Relaxed crystal structures

Y3Os2Si3 (Cmcm), relaxed in r2SCAN:
{"group": "Cmcm", "cell": {"a": 4.185, "b": 10.737, "c": 13.698}, "sites": [["Y", "4c", 0, 0.1407, 0.25], ["Y", "8f", 0, 0.4231, 0.1147], ["Os", "8f", 0, 0.2866, 0.5818], ["Si", "4c", 0, 0.8242, 0.25], ["Si", "8f", 0, 0.1202, 0.0382]]}

La3Ru2Si3 (Cmcm), relaxed in r2SCAN:
{"group": "Cmcm", "cell": {"a": 4.228, "b": 11.703, "c": 14.333}, "sites": [["La", "4c", 0, 0.1291, 0.25], ["La", "8f", 0, 0.4203, 0.1127], ["Ru", "8f", 0, 0.2771, 0.5793], ["Si", "4c", 0, 0.8115, 0.25], ["Si", "8f", 0, 0.1393, 0.0421]]}

La2Ru3Si3 (P4/nmm), relaxed in r2SCAN:
{"group": "P4/nmm", "origin": 2, "cell": {"a": 4.238, "c": 17.111}, "sites": [["La", "2c", 0.25, 0.25, 0.855], ["La", "2c", 0.25, 0.25, 0.4217], ["Ru", "2a", 0.75, 0.25, 0], ["Ru", "4f", 0.75, 0.25, 0.2916], ["Si", "2c", 0.25, 0.25, 0.0632], ["Si", "2c", 0.25, 0.25, 0.2262], ["Si", "2c", 0.25, 0.25, 0.6415]]}

Sr2Ru3Si3 (P4/nmm), relaxed in r2SCAN:
{"group": "P4/nmm", "origin": 2, "cell": {"a": 4.248, "c": 18.661}, "sites": [["Sr", "2c", 0.25, 0.25, 0.8638], ["Sr", "2c", 0.25, 0.25, 0.4043], ["Ru", "2a", 0.75, 0.25, 0], ["Ru", "4f", 0.75, 0.25, 0.2723], ["Si", "2c", 0.25, 0.25, 0.0553], ["Si", "2c", 0.25, 0.25, 0.2165], ["Si", "2c", 0.25, 0.25, 0.6726]]}

Sr2Os3Si3 (P4/nmm), relaxed in r2SCAN:
{"group": "P4/nmm", "origin": 2, "cell": {"a": 4.235, "c": 18.56}, "sites": [["Sr", "2c", 0.25, 0.25, 0.863], ["Sr", "2c", 0.25, 0.25, 0.408], ["Os", "2a", 0.75, 0.25, 0], ["Os", "4f", 0.75, 0.25, 0.2739], ["Si", "2c", 0.25, 0.25, 0.0591], ["Si", "2c", 0.25, 0.25, 0.2145], ["Si", "2c", 0.25, 0.25, 0.6676]]}

La2Co3Si3 (P4/nmm), relaxed in r2SCAN:
{"group": "P4/nmm", "origin": 2, "cell": {"a": 4.041, "c": 17.459}, "sites": [["La", "2c", 0.25, 0.25, 0.8565], ["La", "2c", 0.25, 0.25, 0.4147], ["Co", "2a", 0.75, 0.25, 0], ["Co", "4f", 0.75, 0.25, 0.2842], ["Si", "2c", 0.25, 0.25, 0.0601], ["Si", "2c", 0.25, 0.25, 0.2222], ["Si", "2c", 0.25, 0.25, 0.6532]]}

Gd3Ru2Si3 (Cmcm), relaxed in r2SCAN:
{"group": "Cmcm", "cell": {"a": 4.188, "b": 10.811, "c": 13.893}, "sites": [["Gd", "4c", 0, 0.1344, 0.25], ["Gd", "8f", 0, 0.4217, 0.1157], ["Ru", "8f", 0, 0.2857, 0.5793], ["Si", "4c", 0, 0.8201, 0.25], ["Si", "8f", 0, 0.1226, 0.039]]}

La3Rh2Si3 (Cmcm), relaxed in r2SCAN:
{"group": "Cmcm", "cell": {"a": 4.255, "b": 11.594, "c": 14.523}, "sites": [["La", "4c", 0, 0.1507, 0.25], ["La", "8f", 0, 0.4266, 0.1085], ["Rh", "8f", 0, 0.2747, 0.5737], ["Si", "4c", 0, 0.8361, 0.25], ["Si", "8f", 0, 0.1343, 0.046]]}

La3Rh2Si3 (Cmcm), no spin, relaxed in r2SCAN:
{"group": "Cmcm", "cell": {"a": 4.254, "b": 11.593, "c": 14.524}, "sites": [["La", "4c", 0, 0.1507, 0.25], ["La", "8f", 0, 0.4266, 0.1085], ["Rh", "8f", 0, 0.2747, 0.5737], ["Si", "4c", 0, 0.836, 0.25], ["Si", "8f", 0, 0.1343, 0.0459]]}
